Relaxed structures: Fm-3m SrO(100) on Cmc21 SrBi2Ta2O9(100)

5 cells of SrO(100) on 2 of SrBi2Ta2O9(100), with [031] along [01-1]; the film is strained by −3.9% and −4.1% in the plane and +2.4% along its normal. The learned potential PET-MAD placed the film on the substrate, for up to three pairs of terminations. DFT then relaxed up to 6 Å on each side of the interface, with the rest of the substrate held and the rest of the film rigid, and the same atoms of each slab alone.

The interface (16 Bi, 107 O, 43 Sr and 16 Ta atoms), relaxed in r2SCAN+rVV10:
182
Lattice="5.518 5.5331 0 -5.518 5.5331 0 0 0 57.6" pbc="T T F"
O -1.363 5.213 7.258
O 4.155 5.213 7.258
O -4.125 5.875 7.258
O 1.393 5.875 7.258
Bi -0.221 0.95 8.367
Bi -2.981 4.596 8.355
Bi 2.537 4.596 8.355
Bi -0.221 6.483 8.367
O 0.115 4.758 9.668
O -2.646 6.312 9.668
O 2.872 6.312 9.668
O 0.115 10.291 9.668
O -1.224 2.709 11.408
O 1.533 2.82 11.413
O -1.224 8.242 11.408
O 1.533 8.353 11.413
Ta 0.074 4.178 11.468
Ta -2.684 6.886 11.469
Ta 2.834 6.886 11.469
Ta 0.074 9.712 11.468
O -1.313 5.49 11.929
O 4.205 5.49 11.929
O -4.073 5.575 11.928
O 1.445 5.575 11.928
Sr 0.033 1.392 13.545
O 0.132 3.922 13.545
Sr -2.725 4.141 13.545
Sr 2.792 4.141 13.545
Sr 0.034 6.925 13.545
O -2.627 7.144 13.545
O 2.891 7.144 13.545
O 0.132 9.455 13.545
O -1.349 5.449 15.258
O 4.169 5.449 15.258
O -4.108 5.617 15.258
O 1.41 5.617 15.258
O -1.154 2.648 15.646
O 1.605 2.885 15.646
Ta 0.073 4.16 15.647
Ta -2.685 6.906 15.647
Ta 2.832 6.906 15.647
O -1.154 8.182 15.646
O 1.605 8.418 15.646
Ta 0.073 9.693 15.647
O 0.152 4.501 17.495
O -2.607 6.566 17.495
O 2.911 6.565 17.495
O 0.152 10.034 17.495
Bi -0.213 1.216 18.49
Bi -2.972 4.317 18.49
Bi 2.546 4.317 18.49
Bi -0.213 6.749 18.49
O -1.463 2.712 19.701
O 1.296 2.821 19.701
O -1.463 8.245 19.701
O 1.296 8.354 19.701
O -1.463 5.478 19.767
O 4.055 5.479 19.767
O -4.222 5.588 19.767
O 1.296 5.588 19.767
Bi -0.213 3.983 20.978
Bi -2.972 7.083 20.978
Bi 2.546 7.083 20.978
Bi -0.213 9.516 20.978
O 0.152 1.734 21.973
O -2.607 3.799 21.973
O 2.911 3.799 21.973
O 0.152 7.267 21.973
Ta 0.074 1.393 23.821
Ta -2.685 4.14 23.821
Ta 2.833 4.14 23.821
O -1.154 5.415 23.822
O 4.364 5.415 23.822
O -3.913 5.651 23.822
O 1.605 5.651 23.822
Ta 0.073 6.926 23.821
O -1.349 2.682 24.21
O 1.41 2.851 24.21
O -1.349 8.215 24.21
O 1.41 8.384 24.21
O 0.132 1.156 25.923
Sr 0.033 4.158 25.923
O -2.627 4.377 25.923
O 2.891 4.378 25.923
O 0.132 6.689 25.923
Sr -2.725 6.908 25.923
Sr 2.792 6.908 25.923
Sr 0.034 9.691 25.923
O -1.328 2.711 27.604
O 1.42 2.831 27.637
O -1.328 8.245 27.575
O 1.435 8.356 27.674
O -1.198 5.452 27.92
Ta 0.078 1.386 28.002
Ta 2.855 4.139 27.959
Ta -2.659 4.155 28.009
O 4.32 5.461 28.013
O -3.965 5.624 27.998
O 1.566 5.587 28.047
Ta 0.089 6.938 28.061
O 2.952 3.69 29.832
O 0.032 1.796 29.878
O -2.554 3.935 29.874
O -0.143 7.151 29.875
Bi 0.202 3.703 30.792
Bi -2.214 7.463 30.969
Bi 4.581 5.149 31.721
O -4.346 5.209 31.806
Bi 2.145 8.873 31.777
O 1.63 2.907 32.112
O -0.884 8.626 32.094
O -1.31 3.541 32.287
O 4.443 5.212 33.849
Sr -4.268 6.238 34.189
O -3.341 3.866 34.254
Sr 2.216 3.85 34.343
Sr -0.996 4.93 34.4
Sr -0.005 8.24 34.432
Sr 3.415 7.305 34.55
O 1.194 6.115 34.559
O -2.12 7.142 34.636
O 0.096 2.764 34.833
O 0.045 8.349 37.033
Sr -3.259 3.9 37.075
O 2.319 3.918 37.102
O -1.068 4.977 37.112
O -4.371 6.049 37.143
Sr 1.137 6.083 37.07
Sr -2.173 7.191 37.082
O 3.358 7.198 37.074
Sr 0.098 2.778 37.167
Sr 4.478 5.008 37.193
O 0.052 2.774 39.738
O -3.259 3.881 39.738
Sr 2.259 3.881 39.738
Sr -1.052 4.987 39.738
O 4.466 4.987 39.738
Sr -4.363 6.094 39.738
O 1.155 6.094 39.738
O -2.156 7.2 39.738
Sr 3.362 7.2 39.738
Sr 0.052 8.307 39.738
Sr 0.052 2.774 42.373
Sr -3.259 3.881 42.373
O 2.259 3.881 42.373
O -1.052 4.987 42.373
Sr 4.466 4.987 42.373
O -4.363 6.094 42.373
Sr 1.155 6.094 42.373
Sr -2.156 7.2 42.373
O 3.362 7.2 42.373
O 0.052 8.307 42.373
O 0.052 2.774 45.008
O -3.259 3.881 45.008
Sr 2.259 3.881 45.008
Sr -1.052 4.987 45.008
O 4.466 4.987 45.008
Sr -4.363 6.094 45.008
O 1.155 6.094 45.008
O -2.156 7.2 45.008
Sr 3.362 7.2 45.008
Sr 0.052 8.307 45.008
Sr 0.052 2.775 47.643
Sr -3.259 3.882 47.643
O 2.26 3.882 47.632
O -1.051 4.989 47.632
Sr 4.466 4.989 47.643
O -4.362 6.095 47.632
Sr 1.155 6.095 47.643
Sr -2.155 7.202 47.643
O 3.363 7.202 47.632
O 0.053 8.308 47.632
O 0.053 2.771 50.169
O -3.258 3.877 50.169
O 4.468 4.984 50.169
O 1.157 6.09 50.169
O -2.154 7.197 50.169
Sr 2.26 3.88 50.269
Sr -1.051 4.987 50.269
Sr -4.362 6.093 50.269
Sr 3.364 7.2 50.269
Sr 0.053 8.306 50.269

The strained slab of Fm-3m SrO(100) alone (35 O and 35 Sr atoms), relaxed in r2SCAN+rVV10:
70
Lattice="5.518 5.5331 0 -5.518 5.5331 0 0 0 28.8" pbc="T T F"
Sr 2.146 3.793 6.529
Sr -1.165 4.899 6.529
Sr -4.476 6.006 6.53
Sr 3.25 7.113 6.53
Sr -0.061 8.219 6.529
O -0.061 2.686 6.61
O -3.372 3.793 6.61
O 4.353 4.899 6.61
O 1.042 6.006 6.61
O -2.268 7.113 6.61
Sr -0.061 2.687 9.141
Sr -3.372 3.793 9.141
O 2.146 3.793 9.115
O -1.165 4.9 9.115
Sr 4.353 4.9 9.141
O -4.476 6.006 9.115
Sr 1.042 6.006 9.141
Sr -2.269 7.113 9.141
O 3.249 7.113 9.115
O -0.061 8.22 9.115
O -0.061 2.687 11.766
O -3.372 3.793 11.766
Sr 2.146 3.793 11.766
Sr -1.165 4.9 11.766
O 4.353 4.9 11.766
Sr -4.476 6.007 11.766
O 1.042 6.007 11.766
O -2.269 7.113 11.766
Sr 3.249 7.113 11.766
Sr -0.062 8.22 11.766
Sr -0.061 2.687 14.4
Sr -3.372 3.793 14.4
O 2.146 3.793 14.4
O -1.165 4.9 14.4
Sr 4.353 4.9 14.4
O -4.476 6.007 14.4
Sr 1.042 6.007 14.4
Sr -2.269 7.113 14.4
O 3.249 7.113 14.4
O -0.062 8.22 14.4
O -0.061 2.687 17.035
O -3.372 3.793 17.035
Sr 2.146 3.793 17.035
Sr -1.165 4.9 17.035
O 4.353 4.9 17.035
Sr -4.476 6.007 17.035
O 1.042 6.007 17.035
O -2.269 7.113 17.035
Sr 3.249 7.113 17.035
Sr -0.062 8.22 17.035
Sr -0.061 2.688 19.671
Sr -3.372 3.795 19.671
O 2.147 3.795 19.66
O -1.164 4.901 19.66
Sr 4.353 4.901 19.671
O -4.475 6.008 19.66
Sr 1.042 6.008 19.671
Sr -2.268 7.115 19.671
O 3.25 7.115 19.66
O -0.061 8.221 19.66
O -0.06 2.683 22.196
O -3.371 3.79 22.196
O 4.355 4.897 22.196
O 1.044 6.003 22.196
O -2.267 7.11 22.196
Sr 2.147 3.793 22.297
Sr -1.164 4.899 22.297
Sr -4.475 6.006 22.297
Sr 3.25 7.113 22.297
Sr -0.06 8.219 22.297
